Relaxed structures from a DFT study of Rh on Si's site in SiC (P63mc)

They can include metastable forms and reference structures, such as a clean host or a free molecule. Learned potentials proposed many of the starting structures, and made any amorphous part.

A periodic cell (C48RhSi47, charge -1, atomic moments summing to 1.3 μB), relaxed in r2SCAN:
96
Lattice="0 0 10.0772 9.2335 5.3309 0 0 10.6619 0" pbc="T T T"
Si 3.079 5.333 -0.001
Si 6.157 10.662 -0.001
C 1.54 2.673 1.889
C 4.615 2.664 1.885
C 0 5.333 1.885
C 3.077 5.33 1.889
C 6.147 5.329 1.889
C 1.545 7.991 1.889
C 4.618 7.996 1.885
C 7.692 8.005 1.889
C 3.084 10.659 1.889
C 6.155 10.662 1.889
C 7.689 13.322 1.889
C 9.232 5.33 1.992
Si 3.074 1.775 2.513
Si 1.537 4.445 2.516
Si 4.612 4.441 2.516
Si 7.685 4.437 2.519
Si 3.08 7.105 2.517
Si 6.156 7.106 2.513
Si 9.231 7.116 2.519
Si 1.544 9.768 2.519
Si 4.618 9.771 2.516
Si 7.692 9.777 2.517
Si 6.152 12.437 2.516
Si 9.232 12.441 2.513
C 3.075 1.776 4.411
C 1.537 4.447 4.41
C 4.612 4.439 4.41
C 7.688 4.439 4.428
C 0 7.109 4.411
C 3.083 7.104 4.41
C 6.156 7.108 4.411
C 9.231 7.114 4.429
C 1.543 9.769 4.428
C 4.62 9.77 4.41
C 7.694 9.78 4.41
C 6.15 12.438 4.41
Si 1.539 2.671 5.037
Si 4.614 2.664 5.038
Si 0 5.334 5.039
Si 3.078 5.33 5.037
Si 6.151 5.329 5.037
Si 1.545 7.992 5.037
Si 4.619 7.995 5.039
Si 7.693 8.004 5.037
Si 3.082 10.659 5.037
Si 6.155 10.663 5.037
Si 7.691 13.325 5.037
Si 0 0 5.056
C 1.542 2.677 6.917
C 4.617 2.666 6.925
C 0.001 5.332 6.925
C 3.079 5.331 6.921
C 6.145 5.329 6.917
C 1.548 7.988 6.917
C 4.617 7.997 6.925
C 7.692 8.009 6.917
C 3.09 10.659 6.917
C 6.156 10.663 6.92
C 7.688 13.32 6.917
C 0.001 0.001 6.965
Si 1.568 0.905 7.561
Si 0.001 3.554 7.559
Si 3.081 3.558 7.563
Si 6.159 3.555 7.558
Si 1.543 6.215 7.563
Si 4.613 6.22 7.563
Si 7.669 6.237 7.561
Si 0.003 8.854 7.561
Si 3.078 8.886 7.559
Si 6.154 8.891 7.563
Si 7.694 11.547 7.563
Si 4.622 11.551 7.562
C 1.703 0.983 9.41
C 7.531 6.317 9.411
C 0.003 8.695 9.412
C 0.002 3.555 9.452
C 3.096 3.577 9.453
C 6.158 3.555 9.45
C 1.55 6.194 9.453
C 4.59 6.225 9.454
C 3.08 8.886 9.452
C 6.139 8.908 9.453
C 7.686 11.525 9.454
C 4.646 11.555 9.453
Rh 9.23 5.33 10.046
Si 1.554 2.68 10.074
Si 4.619 2.667 10.07
Si 0 5.329 10.07
Si 6.138 5.336 10.074
Si 1.547 7.977 10.075
Si 4.614 7.998 10.07
Si 7.682 8.013 10.074
Si 3.098 10.668 10.073
Si 7.691 13.31 10.075

A periodic cell (C48RhSi47, charge +1), relaxed in r2SCAN:
96
Lattice="0 0 10.0772 9.2335 5.3309 0 0 10.6619 0" pbc="T T T"
Si 1.54 2.701 0.019
Si 3.077 5.329 0.007
Si 6.119 5.312 0.018
Si 1.575 7.971 0.018
Si 4.621 7.99 0.005
Si 7.692 8.034 0.018
Si 3.113 10.64 0.019
Si 6.157 10.658 0.008
Si 9.232 10.664 0.006
Si 4.612 13.321 0.007
Si 7.663 13.301 0.018
C 1.539 2.669 1.897
C 3.077 5.327 1.891
C 6.148 5.325 1.897
C 1.544 7.988 1.896
C 4.619 7.991 1.891
C 7.693 8 1.896
C 3.083 10.656 1.897
C 6.155 10.658 1.891
C 9.232 10.661 1.891
C 4.613 13.322 1.891
C 7.688 13.319 1.896
C 9.232 15.989 1.978
Si 1.538 4.448 2.527
Si 4.606 4.434 2.528
Si 3.084 7.098 2.527
Si 6.153 7.105 2.526
Si 9.231 7.139 2.539
Si 1.567 9.752 2.538
Si 4.623 9.765 2.527
Si 7.691 9.779 2.528
Si 3.077 12.436 2.526
Si 6.146 12.43 2.528
Si 9.232 12.434 2.525
Si 7.662 15.082 2.539
C 1.536 4.442 4.417
C 4.611 4.437 4.417
C 3.08 7.102 4.417
C 6.154 7.104 4.417
C 9.232 7.107 4.428
C 1.541 9.768 4.428
C 4.618 9.768 4.417
C 7.692 9.774 4.418
C 3.075 12.434 4.417
C 6.15 12.434 4.417
C 9.231 12.435 4.416
C 7.689 15.099 4.428
Si 1.542 2.668 5.038
Si 3.076 5.327 5.041
Si 6.146 5.328 5.038
Si 1.541 7.985 5.037
Si 4.617 7.992 5.042
Si 7.689 8 5.037
Si 3.084 10.659 5.038
Si 6.154 10.659 5.042
Si 9.232 10.659 5.042
Si 4.614 13.324 5.042
Si 7.69 13.316 5.038
Si 9.232 15.988 5.038
C 1.539 2.669 6.925
C 3.077 5.327 6.928
C 6.146 5.324 6.925
C 1.545 7.987 6.923
C 4.616 7.993 6.929
C 7.692 8.001 6.924
C 3.084 10.655 6.925
C 6.154 10.658 6.928
C 9.232 10.658 6.929
C 4.615 13.324 6.929
C 7.687 13.318 6.925
C 9.231 15.989 6.942
Si 7.678 6.226 7.525
Si 0.001 8.862 7.523
Si 1.553 11.555 7.525
Si 0 3.554 7.557
Si 3.08 3.554 7.556
Si 1.54 6.211 7.555
Si 4.611 6.217 7.556
Si 3.081 8.879 7.557
Si 6.153 8.885 7.556
Si 4.62 11.549 7.556
Si 7.693 11.541 7.556
Si 6.153 14.21 7.556
C 7.605 6.269 9.424
C 0.002 8.781 9.423
C 1.618 11.592 9.427
C 0.001 3.558 9.455
C 3.083 3.554 9.452
C 1.541 6.21 9.451
C 4.606 6.219 9.453
C 3.085 8.879 9.454
C 6.15 8.888 9.451
C 4.622 11.549 9.452
C 7.692 11.537 9.452
C 6.152 14.21 9.455
Rh 9.226 15.986 10.069

A periodic cell (C48RhSi47, charge -3, atomic moments summing to 1.3 μB), relaxed in r2SCAN:
96
Lattice="0 0 10.0772 9.2335 5.3309 0 0 10.6619 0" pbc="T T T"
Rh 9.207 5.318 0.072
C 1.542 2.676 1.889
C 4.614 2.664 1.885
C 0.001 5.333 1.885
C 3.077 5.333 1.89
C 6.144 5.332 1.892
C 1.545 7.994 1.889
C 4.62 7.997 1.885
C 7.696 8.002 1.888
C 3.088 10.661 1.889
C 6.156 10.66 1.89
C 7.691 13.315 1.894
C 0.011 10.667 2.132
Si 0.004 1.768 2.523
Si 3.068 1.772 2.51
Si 1.539 4.441 2.507
Si 4.616 4.446 2.511
Si 7.71 4.451 2.479
Si 3.078 7.108 2.509
Si 6.16 7.102 2.509
Si 1.534 9.781 2.524
Si 4.615 9.775 2.508
Si 7.693 9.773 2.509
Si 6.157 12.437 2.511
Si 9.23 12.446 2.511
C 3.068 1.772 4.412
C 4.603 4.434 4.407
C 7.665 4.426 4.421
C 1.535 4.45 4.407
C 3.085 7.102 4.407
C 6.159 7.105 4.411
C 9.23 7.132 4.436
C 1.559 9.759 4.436
C 4.623 9.767 4.408
C 7.693 9.783 4.407
C 6.142 12.432 4.407
C 9.232 12.444 4.413
Si 1.529 2.673 5.042
Si 4.607 2.66 5.039
Si 3.076 5.329 5.037
Si 6.152 5.316 5.035
Si 9.226 5.326 5.022
Si 1.549 7.996 5.041
Si 4.623 7.991 5.039
Si 7.699 8.005 5.04
Si 3.081 10.65 5.042
Si 6.154 10.662 5.037
Si 9.232 10.67 5.04
Si 7.68 13.332 5.036
C 0 0.001 6.92
C 1.538 2.681 6.914
C 4.613 2.663 6.924
C -0.001 5.337 6.926
C 3.078 5.33 6.923
C 6.141 5.325 6.909
C 1.552 7.986 6.913
C 4.62 7.993 6.926
C 7.692 8.013 6.912
C 3.092 10.653 6.914
C 6.157 10.663 6.923
C 7.683 13.319 6.91
Si 1.557 0.899 7.572
Si -0.001 3.553 7.558
Si 3.074 3.552 7.572
Si 6.157 3.555 7.556
Si 1.542 6.222 7.57
Si 4.62 6.217 7.576
Si 7.679 6.228 7.558
Si 0 8.869 7.559
Si 3.077 8.885 7.559
Si 6.159 8.886 7.569
Si 4.615 11.548 7.572
Si 7.694 11.556 7.576
C 1.725 0.997 9.376
C 6.148 3.549 9.444
C 0.001 3.56 9.45
C 7.526 6.314 9.37
C 9.231 14.022 9.372
C 3.091 3.583 9.459
C 1.551 6.198 9.457
C 4.599 6.218 9.463
C 3.084 8.883 9.45
C 6.142 8.907 9.456
C 4.648 11.547 9.459
C 7.684 11.537 9.463
Si 1.546 2.653 10.065
Si 4.616 2.666 10.065
Si 3.082 5.336 10.075
Si 6.194 5.329 10.074
Si 1.527 8.001 10.064
Si 4.617 7.993 10.067
Si 7.692 7.984 10.064
Si 3.07 10.676 10.064
Si 6.162 10.663 10.075
Si 9.23 10.664 10.067
Si 7.711 13.361 10.075

A periodic cell (C48RhSi47, charge -2, atomic moments summing to 1.9 μB), relaxed in r2SCAN:
96
Lattice="0 0 10.0772 9.2335 5.3309 0 0 10.6619 0" pbc="T T T"
Rh 0 0.001 0.073
C 1.539 2.671 1.889
C 4.616 2.665 1.884
C -0.001 5.332 1.884
C 3.078 5.332 1.888
C 6.152 5.329 1.887
C 1.542 7.995 1.888
C 4.618 7.996 1.884
C 7.695 8.001 1.888
C 3.082 10.66 1.889
C 6.156 10.662 1.887
C 7.691 13.325 1.887
C 0 0 2.124
Si 3.071 1.774 2.511
Si 1.538 4.442 2.511
Si 4.616 4.443 2.511
Si 7.695 4.443 2.532
Si 3.075 7.108 2.511
Si 6.159 7.104 2.511
Si 9.232 7.104 2.532
Si 1.535 9.775 2.532
Si 4.615 9.774 2.511
Si 7.692 9.771 2.511
Si 6.155 12.439 2.512
Si 9.232 12.444 2.511
C -0.001 1.802 4.439
C 3.074 1.775 4.411
C 4.608 4.438 4.407
C 7.673 4.43 4.439
C 1.537 4.451 4.407
C 3.084 7.104 4.407
C 6.159 7.105 4.411
C 1.56 9.761 4.439
C 4.623 9.768 4.407
C 7.694 9.781 4.407
C 6.147 12.434 4.407
C 9.232 12.444 4.411
Si 0 0 5.03
Si 1.535 2.675 5.04
Si 4.612 2.663 5.037
Si 0 5.338 5.036
Si 3.078 5.332 5.035
Si 6.15 5.322 5.041
Si 1.548 7.996 5.041
Si 4.622 7.993 5.036
Si 7.699 8.005 5.041
Si 3.084 10.654 5.04
Si 6.156 10.662 5.035
Si 7.684 13.327 5.041
C 0.001 0 6.926
C 1.543 2.681 6.914
C 4.616 2.665 6.924
C 0 5.333 6.924
C 3.077 5.332 6.92
C 6.142 5.327 6.914
C 1.55 7.987 6.914
C 4.619 7.995 6.923
C 7.692 8.011 6.914
C 3.092 10.658 6.914
C 6.156 10.661 6.92
C 7.684 13.317 6.914
Si 1.555 0.898 7.557
Si 0.001 3.552 7.556
Si 3.079 3.557 7.565
Si 6.16 3.556 7.556
Si 1.54 6.221 7.565
Si 4.616 6.219 7.565
Si 7.682 6.228 7.556
Si 0.001 8.869 7.556
Si 3.077 8.887 7.556
Si 6.157 8.886 7.565
Si 4.619 11.549 7.565
Si 7.694 11.55 7.565
C 1.692 0.977 9.382
C 0.002 3.554 9.449
C 6.158 3.555 9.45
C 7.543 6.309 9.38
C 0.002 8.71 9.38
C 3.079 8.887 9.449
C 3.094 3.575 9.454
C 1.549 6.196 9.454
C 4.592 6.225 9.455
C 6.14 8.905 9.454
C 7.686 11.527 9.455
C 4.643 11.554 9.454
Si 1.547 2.659 10.067
Si 4.619 2.667 10.067
Si 0 5.327 10.067
Si 3.078 5.333 10.074
Si 6.159 5.342 10.065
Si 1.531 7.993 10.067
Si 4.612 7.999 10.067
Si 7.688 7.991 10.067
Si 3.077 10.673 10.067
Si 6.157 10.661 10.074
Si 7.706 13.325 10.066

A periodic cell (C48RhSi47, atomic moments summing to 0.6 μB), relaxed in r2SCAN:
96
Lattice="0 0 10.0772 9.2335 5.3309 0 0 10.6619 0" pbc="T T T"
Si 1.561 2.698 0.007
Si 3.079 5.341 0.002
Si 6.126 5.318 0.007
Si 1.553 7.983 0.006
Si 7.692 8.016 0.006
Si 3.115 10.666 0.006
Si 6.163 10.656 0.002
Si 7.668 13.304 0.007
C 1.544 2.676 1.892
C 4.615 2.665 1.885
C 0.001 5.332 1.886
C 3.078 5.335 1.888
C 6.148 5.328 1.891
C 1.542 7.997 1.891
C 4.619 7.997 1.886
C 7.697 7.999 1.89
C 3.089 10.661 1.892
C 6.159 10.659 1.889
C 7.688 13.321 1.892
C 0.002 0.001 1.972
Si 0.006 1.796 2.526
Si 3.078 1.778 2.518
Si 1.54 4.449 2.52
Si 4.609 4.44 2.52
Si 7.679 4.433 2.521
Si 3.081 7.107 2.52
Si 6.154 7.106 2.517
Si 1.558 9.769 2.527
Si 4.622 9.771 2.52
Si 7.695 9.777 2.52
Si 6.149 12.434 2.52
Si 9.23 12.439 2.517
C 0 1.781 4.424
C 3.076 1.777 4.411
C 1.537 4.448 4.411
C 4.61 4.44 4.411
C 7.689 4.439 4.425
C 3.077 7.109 4.412
C 6.154 7.106 4.411
C 1.541 9.773 4.424
C 4.619 9.77 4.412
C 7.694 9.773 4.412
C 6.149 12.435 4.412
C 9.23 12.439 4.412
Si -0.001 0 5.045
Si 1.541 2.672 5.035
Si 4.614 2.664 5.038
Si 3.076 5.333 5.037
Si 6.148 5.328 5.034
Si 1.538 7.994 5.036
Si 4.616 7.996 5.038
Si 7.692 7.998 5.035
Si 3.084 10.662 5.035
Si 6.156 10.66 5.037
Si 9.232 10.663 5.038
Si 7.688 13.322 5.034
C 1.542 2.678 6.917
C 4.614 2.664 6.925
C 3.076 5.334 6.921
C 6.143 5.326 6.917
C 1.54 7.992 6.922
C 4.614 7.996 6.925
C 7.691 8.001 6.921
C 3.088 10.659 6.917
C 6.156 10.659 6.921
C 9.231 10.66 6.925
C 7.683 13.318 6.917
C 0.004 0.002 6.954
Si 1.569 0.908 7.547
Si 7.672 6.224 7.538
Si 9.225 14.193 7.54
Si 0.001 3.553 7.557
Si 3.08 3.561 7.558
Si 6.152 3.552 7.556
Si 1.538 6.217 7.556
Si 4.61 6.221 7.558
Si 3.077 8.887 7.557
Si 6.153 8.886 7.556
Si 4.623 11.549 7.558
Si 7.692 11.544 7.559
C 1.699 0.985 9.415
C 1.539 6.212 9.449
C 7.574 6.259 9.42
C 6.149 8.889 9.449
C 9.203 14.086 9.421
C 0.005 3.554 9.453
C 3.092 3.581 9.451
C 4.601 6.226 9.452
C 3.079 8.889 9.453
C 4.644 11.549 9.45
C 7.69 11.53 9.452
C 6.149 14.211 9.451
Rh 0.022 10.672 10.034
Si 4.614 2.664 10.074
Si 4.615 7.995 10.075
Si 9.231 10.662 10.075

A periodic cell (C48RhSi47, charge -1, atomic moments summing to 1.3 μB), relaxed in r2SCAN:
96
Lattice="0 0 10.0772 9.2335 5.3309 0 0 10.6619 0" pbc="T T T"
Si 1.554 2.675 0.001
Si 4.622 2.671 0
Si 0.002 5.321 0.003
Si 3.086 5.334 0
Si 6.157 5.332 0
Si 4.612 8.003 0.002
Si 3.07 10.669 0.004
Si 7.696 13.32 0.003
C 1.687 2.757 1.834
C 7.568 8.034 1.82
C 9.198 15.861 1.827
C 0.003 5.325 1.891
C 6.147 5.325 1.886
C 3.09 5.355 1.886
C 1.535 7.985 1.885
C 4.595 8.005 1.888
C 3.072 10.668 1.892
C 6.143 10.665 1.886
C 4.641 13.326 1.886
C 7.689 13.303 1.888
Rh 0.001 1.778 2.498
Si 3.094 1.793 2.521
Si 4.614 4.442 2.514
Si 1.56 4.452 2.521
Si 3.076 7.114 2.517
Si 6.138 7.102 2.517
Si 1.532 9.764 2.519
Si 4.607 9.773 2.517
Si 7.686 9.774 2.516
Si 6.159 12.432 2.517
Si 9.227 12.432 2.517
Si 7.679 15.089 2.519
C 3.082 1.779 4.418
C 1.544 4.444 4.418
C 4.616 4.441 4.411
C 3.076 7.111 4.411
C 6.151 7.108 4.412
C 1.533 9.773 4.414
C 4.613 9.774 4.414
C 7.693 9.767 4.412
C 6.157 12.434 4.411
C 9.232 12.435 4.413
C 7.691 15.098 4.414
C 0.004 1.775 4.59
Si 0.002 5.324 5.035
Si 3.079 5.333 5.034
Si 6.158 5.332 5.033
Si 1.538 7.996 5.034
Si 4.616 7.996 5.035
Si 3.072 10.665 5.036
Si 6.157 10.659 5.033
Si 4.619 13.326 5.034
Si 7.694 13.325 5.036
Si 1.538 2.664 5.058
Si 9.228 5.334 5.058
Si 7.698 7.987 5.055
C 0.001 5.328 6.924
C 3.084 5.336 6.921
C 6.155 5.33 6.921
C 1.538 7.991 6.922
C 4.612 8.001 6.923
C 7.682 8.004 6.947
C 0.001 10.644 6.949
C 3.076 10.663 6.925
C 6.152 10.663 6.921
C 4.624 13.329 6.921
C 7.694 13.319 6.923
C 1.558 2.675 6.95
Si 1.539 0.891 7.564
Si 0.005 3.552 7.562
Si 3.093 3.563 7.56
Si 1.542 6.215 7.556
Si 4.62 6.224 7.555
Si 7.694 6.218 7.556
Si 0 8.873 7.56
Si 3.073 8.886 7.557
Si 6.148 8.89 7.559
Si 7.694 11.544 7.556
Si 4.616 11.554 7.556
Si 6.162 14.216 7.555
C 3.104 3.569 9.435
C 4.622 6.229 9.45
C 7.69 6.216 9.441
C 0 8.864 9.439
C 6.138 8.896 9.438
C 6.165 14.216 9.45
C 1.539 0.892 9.454
C 0.005 3.553 9.451
C 1.542 6.215 9.452
C 3.072 8.89 9.452
C 7.696 11.542 9.452
C 4.615 11.555 9.452
Si 1.535 7.993 10.075
Si 7.688 7.994 10.057
Si 6.151 10.66 10.076
Si 9.226 15.987 10.061

A periodic cell (C48RhSi47, charge +1), relaxed in r2SCAN:
96
Lattice="0 0 10.0772 9.2335 5.3309 0 0 10.6619 0" pbc="T T T"
Si 4.617 2.669 0
Si 3.076 5.338 0
Si 6.15 5.333 0.003
Si 1.539 7.996 -0.001
Si 4.608 7.999 0.001
Si 3.078 10.664 0.002
Si 6.15 10.67 -0.001
Si 9.23 10.669 0.001
Si 7.689 13.327 0.001
C 1.611 2.712 1.859
C 4.618 2.672 1.889
C 3.08 5.336 1.889
C 6.15 5.332 1.895
C 1.537 7.99 1.887
C 4.602 8.004 1.889
C 7.604 8.051 1.855
C 3.08 10.663 1.892
C 6.144 10.671 1.888
C 9.229 10.671 1.891
C 7.69 13.319 1.889
C 9.232 15.898 1.856
Si 4.61 4.444 2.528
Si 1.536 4.484 2.538
Si 3.075 7.111 2.528
Si 6.116 7.097 2.536
Rh 9.223 7.109 2.503
Si 1.57 9.752 2.536
Si 4.616 9.773 2.526
Si 7.686 9.817 2.536
Si 3.109 12.425 2.537
Si 6.152 12.441 2.528
Si 9.229 12.446 2.526
Si 7.662 15.084 2.537
C 3.082 1.78 4.421
C 4.613 4.446 4.419
C 7.688 4.44 4.422
C 1.538 4.452 4.422
C 3.074 7.11 4.417
C 6.146 7.11 4.422
C 1.541 9.771 4.42
C 4.614 9.776 4.419
C 7.688 9.783 4.421
C 6.152 12.443 4.418
C 9.23 12.443 4.418
C 9.23 7.111 4.51
Si 4.621 2.672 5.047
Si 3.08 5.338 5.047
Si 6.15 5.332 5.05
Si 1.538 7.993 5.046
Si 4.608 8.001 5.046
Si 3.08 10.663 5.048
Si 6.148 10.671 5.046
Si 9.23 10.67 5.049
Si 7.691 13.324 5.047
Si 1.565 2.685 5.054
Si 7.665 8.016 5.053
Si 9.232 15.964 5.054
C 1.539 2.671 6.937
C 4.617 2.67 6.931
C 3.077 5.337 6.931
C 6.152 5.334 6.932
C 9.232 5.33 6.937
C 1.538 7.997 6.93
C 4.611 8.001 6.93
C 7.689 8.002 6.937
C 3.077 10.664 6.931
C 6.151 10.668 6.93
C 9.231 10.668 6.931
C 7.69 13.328 6.932
Si 1.542 0.89 7.554
Si 3.084 3.563 7.556
Si 6.155 3.557 7.563
Si 1.538 6.223 7.562
Si 4.615 6.225 7.562
Si 7.689 6.221 7.554
Si 3.075 8.888 7.562
Si 6.145 8.894 7.556
Si 9.232 8.895 7.554
Si 4.614 11.556 7.562
Si 7.691 11.553 7.562
Si 9.232 14.209 7.556
C 1.54 0.891 9.449
C 3.085 3.563 9.452
C 6.156 3.559 9.458
C 1.537 6.221 9.457
C 4.616 6.225 9.457
C 7.691 6.222 9.451
C 3.073 8.89 9.457
C 6.142 8.894 9.45
C 9.231 8.891 9.45
C 4.613 11.556 9.457
C 7.691 11.552 9.457
C 9.231 14.207 9.45
Si 1.54 2.671 10.036
Si 7.685 8.004 10.036
Si 9.232 15.989 10.035

A periodic cell (C48RhSi47, charge -3, atomic moments summing to 1.3 μB), relaxed in r2SCAN:
96
Lattice="0 0 10.0772 9.2335 5.3309 0 0 10.6619 0" pbc="T T T"
Si 1.524 2.656 0.034
Si 4.615 2.674 0.007
Si 0 5.317 0.006
Si 3.085 5.325 0.007
Si 6.167 5.338 0.005
Si 9.231 5.346 0.024
Si 1.53 7.993 0.005
Si 4.618 8.007 0.005
Si 7.706 7.986 0.023
Si 3.065 10.669 0.006
Si 6.147 10.657 0.005
Si 7.704 13.324 0.005
C 1.696 2.756 1.83
C 7.521 8.085 1.806
C 9.224 15.799 1.808
C 6.156 5.331 1.889
C 3.094 5.352 1.889
C 1.545 7.966 1.89
C 4.585 8.005 1.889
C 3.072 10.664 1.889
C 6.132 10.681 1.89
C 9.232 10.655 1.889
C 4.644 13.33 1.889
C 7.686 13.297 1.889
Si 3.068 1.796 2.512
Si 1.55 4.423 2.512
Si 4.617 4.442 2.508
Si 3.075 7.108 2.509
Si 6.158 7.124 2.506
Rh 9.216 7.1 2.51
Si 1.514 9.771 2.507
Si 4.605 9.776 2.509
Si 7.68 9.753 2.508
Si 6.154 12.437 2.509
Si 9.23 12.428 2.509
Si 7.71 15.099 2.506
C 3.081 1.78 4.414
C 1.544 4.442 4.415
C 4.618 4.443 4.41
C 0.001 7.102 4.411
C 3.081 7.109 4.409
C 6.156 7.111 4.411
C 1.536 9.768 4.411
C 4.613 9.777 4.411
C 7.691 9.772 4.411
C 6.158 12.439 4.409
C 7.697 15.102 4.412
C 0.011 1.783 4.643
Si 4.615 2.663 5.029
Si 0.002 5.318 5.028
Si 3.076 5.329 5.029
Si 6.167 5.337 5.026
Si 1.541 7.998 5.027
Si 4.622 7.997 5.028
Si 3.067 10.668 5.027
Si 6.159 10.66 5.027
Si 7.697 13.33 5.027
Si 0.005 0.026 5.051
Si 1.524 2.656 5.058
Si 7.72 7.987 5.052
C 0 5.33 6.92
C 3.086 5.337 6.919
C 6.157 5.33 6.918
C 1.542 7.988 6.917
C 4.611 8 6.918
C 3.075 10.662 6.919
C 6.149 10.669 6.917
C 4.625 13.33 6.919
C 7.694 13.319 6.918
C 1.567 2.681 6.957
C 7.672 8.011 6.954
C 0.001 10.633 6.953
Si 1.536 0.893 7.567
Si 0.004 3.55 7.567
Si 3.093 3.563 7.57
Si 1.542 6.213 7.556
Si 4.623 6.224 7.557
Si 7.699 6.221 7.563
Si 0.002 8.868 7.566
Si 3.074 8.886 7.557
Si 6.144 8.895 7.566
Si 7.694 11.544 7.557
Si 4.612 11.554 7.556
Si 6.162 14.216 7.557
C 0.001 3.561 9.446
C 3.1 3.567 9.437
C 7.689 6.216 9.438
C 0.003 8.861 9.43
C 6.137 8.899 9.43
C 1.545 11.548 9.445
C 4.612 11.558 9.45
C 1.544 6.213 9.45
C 4.624 6.228 9.451
C 3.071 8.886 9.45
C 7.692 11.544 9.451
C 6.166 14.217 9.451

A periodic cell (C48RhSi47, charge -2, atomic moments summing to 1.9 μB), relaxed in r2SCAN:
96
Lattice="0 0 10.0772 9.2335 5.3309 0 0 10.6619 0" pbc="T T T"
Si 1.552 2.673 0.009
Si 4.621 2.673 0.005
Si 0 5.319 0.007
Si 3.087 5.331 0.005
Si 6.165 5.336 0.007
Si 1.534 7.989 0.005
Si 4.611 8.005 0.006
Si 7.682 8.004 0.008
Si 0 10.647 0.009
Si 3.068 10.668 0.007
Si 6.146 10.661 0.005
Si 7.699 13.318 0.006
C 1.697 2.757 1.825
C 7.534 8.087 1.823
C 9.232 15.808 1.825
C -0.001 5.326 1.89
C 6.159 5.333 1.89
C 3.096 5.351 1.889
C 1.546 7.966 1.889
C 4.588 8.004 1.89
C 3.073 10.663 1.89
C 6.133 10.683 1.889
C 4.644 13.332 1.889
C 7.686 13.298 1.89
Rh 0 1.778 2.512
Si 3.079 1.791 2.51
Si 1.552 4.436 2.51
Si 4.62 4.445 2.51
Si 3.076 7.108 2.513
Si 6.153 7.122 2.509
Si 1.526 9.762 2.51
Si 4.606 9.777 2.511
Si 7.679 9.768 2.51
Si 6.154 12.437 2.513
Si 9.231 12.429 2.511
Si 7.705 15.095 2.51
C 3.081 1.781 4.413
C 1.544 4.442 4.413
C 4.62 4.444 4.411
C 3.077 7.109 4.411
C 6.152 7.112 4.412
C 1.535 9.769 4.412
C 4.612 9.775 4.412
C 7.689 9.771 4.412
C 6.156 12.437 4.41
C 9.232 12.433 4.412
C 7.696 15.099 4.412
C 9.232 7.106 4.606
Si 4.617 2.665 5.029
Si 0 5.32 5.03
Si 3.078 5.331 5.029
Si 6.165 5.336 5.03
Si 1.538 7.997 5.029
Si 4.617 7.996 5.03
Si 3.068 10.666 5.03
Si 6.157 10.66 5.029
Si 7.695 13.327 5.03
Si -0.001 0.011 5.054
Si 1.529 2.659 5.051
Si 7.705 7.989 5.053
C 0.001 5.326 6.923
C 3.083 5.336 6.918
C 6.158 5.332 6.923
C 1.539 7.988 6.919
C 4.609 8 6.92
C 3.075 10.664 6.923
C 6.149 10.666 6.918
C 4.624 13.329 6.918
C 7.693 13.318 6.92
C 1.558 2.676 6.95
C 7.676 8.007 6.952
C 0 10.64 6.953
Si 1.536 0.891 7.567
Si 0.001 3.548 7.566
Si 3.093 3.562 7.56
Si 1.542 6.214 7.556
Si 4.621 6.224 7.556
Si 7.699 6.221 7.567
Si 0 8.869 7.561
Si 3.072 8.886 7.556
Si 6.143 8.892 7.561
Si 7.693 11.543 7.556
Si 4.614 11.554 7.556
Si 6.162 14.216 7.556
C 3.105 3.569 9.432
C 0.001 8.857 9.434
C 3.069 8.888 9.45
C 6.131 8.899 9.433
C 7.693 11.541 9.45
C 1.539 0.89 9.453
C 0.001 3.553 9.453
C 1.543 6.211 9.45
C 4.624 6.228 9.45
C 7.697 6.22 9.453
C 4.612 11.558 9.45
C 6.166 14.218 9.451

A periodic cell (C48RhSi47, atomic moments summing to 0.6 μB), relaxed in r2SCAN:
96
Lattice="0 0 10.0772 9.2335 5.3309 0 0 10.6619 0" pbc="T T T"
Si 3.078 5.334 0.005
Si 3.072 10.663 0.002
Si 9.232 10.656 0.002
Si 4.62 13.325 0.005
C 7.571 8.024 1.82
C 9.195 15.87 1.818
C 1.639 2.724 1.889
C 0 5.323 1.892
C 3.082 5.343 1.889
C 6.14 5.321 1.885
C 1.531 7.985 1.882
C 4.593 8.002 1.883
C 3.071 10.665 1.891
C 6.142 10.661 1.883
C 4.628 13.324 1.889
C 7.687 13.303 1.884
Si 4.608 4.438 2.521
Si 1.55 4.465 2.542
Si 3.071 7.112 2.519
Si 6.119 7.093 2.514
Rh 9.217 7.097 2.508
Si 1.541 9.76 2.518
Si 4.607 9.77 2.518
Si 7.685 9.782 2.518
Si 3.103 12.436 2.542
Si 6.155 12.431 2.519
Si 9.226 12.432 2.518
Si 7.663 15.079 2.514
C 4.619 4.444 4.415
C 7.699 4.445 4.408
C 1.55 4.454 4.428
C 0.004 7.108 4.412
C 3.083 7.112 4.411
C 6.16 7.111 4.409
C 1.542 9.773 4.41
C 4.618 9.777 4.412
C 7.696 9.777 4.41
C 3.093 12.443 4.428
C 6.161 12.442 4.412
C 0.041 1.802 4.545
Si 0.005 5.333 5.042
Si 3.087 5.339 5.044
Si 6.16 5.333 5.034
Si 1.544 7.995 5.034
Si 4.62 8.001 5.034
Si 7.696 8.009 5.046
Si 0.011 10.658 5.045
Si 3.082 10.665 5.042
Si 6.157 10.667 5.034
Si 4.628 13.331 5.044
Si 7.7 13.328 5.034
Si 1.572 2.685 5.071
C 4.624 2.669 6.93
C 0.002 5.331 6.928
C 3.085 5.335 6.93
C 6.155 5.331 6.919
C 1.543 7.994 6.919
C 4.617 7.999 6.92
C 7.693 8.001 6.935
C 0.004 10.658 6.934
C 3.08 10.662 6.928
C 6.156 10.666 6.92
C 7.696 13.325 6.92
C 1.558 2.676 6.955
Si 7.692 6.217 7.547
Si 0.004 8.874 7.548
Si 6.149 8.893 7.549
Si 1.545 0.892 7.56
Si 0.007 3.556 7.561
Si 3.092 3.562 7.569
Si 1.543 6.219 7.557
Si 4.621 6.224 7.557
Si 3.079 8.886 7.556
Si 7.697 11.55 7.556
Si 4.619 11.553 7.557
Si 6.163 14.217 7.557
C 7.685 6.213 9.434
C 6.139 8.893 9.433
C 9.232 14.196 9.432
C 1.533 0.886 9.455
C 3.089 3.56 9.46
C 1.539 6.213 9.453
C 4.617 6.222 9.451
C 3.071 8.887 9.45
C 9.23 8.88 9.456
C 7.693 11.543 9.451
C 4.612 11.552 9.453
C 6.158 14.214 9.451
Si 7.675 7.99 10.041
Si 9.218 15.978 10.04
Si 1.54 2.665 10.072
Si 6.151 5.328 10.073
Si 1.535 7.991 10.071
Si 4.609 7.999 10.073
Si 6.149 10.661 10.072
Si 7.693 13.319 10.073
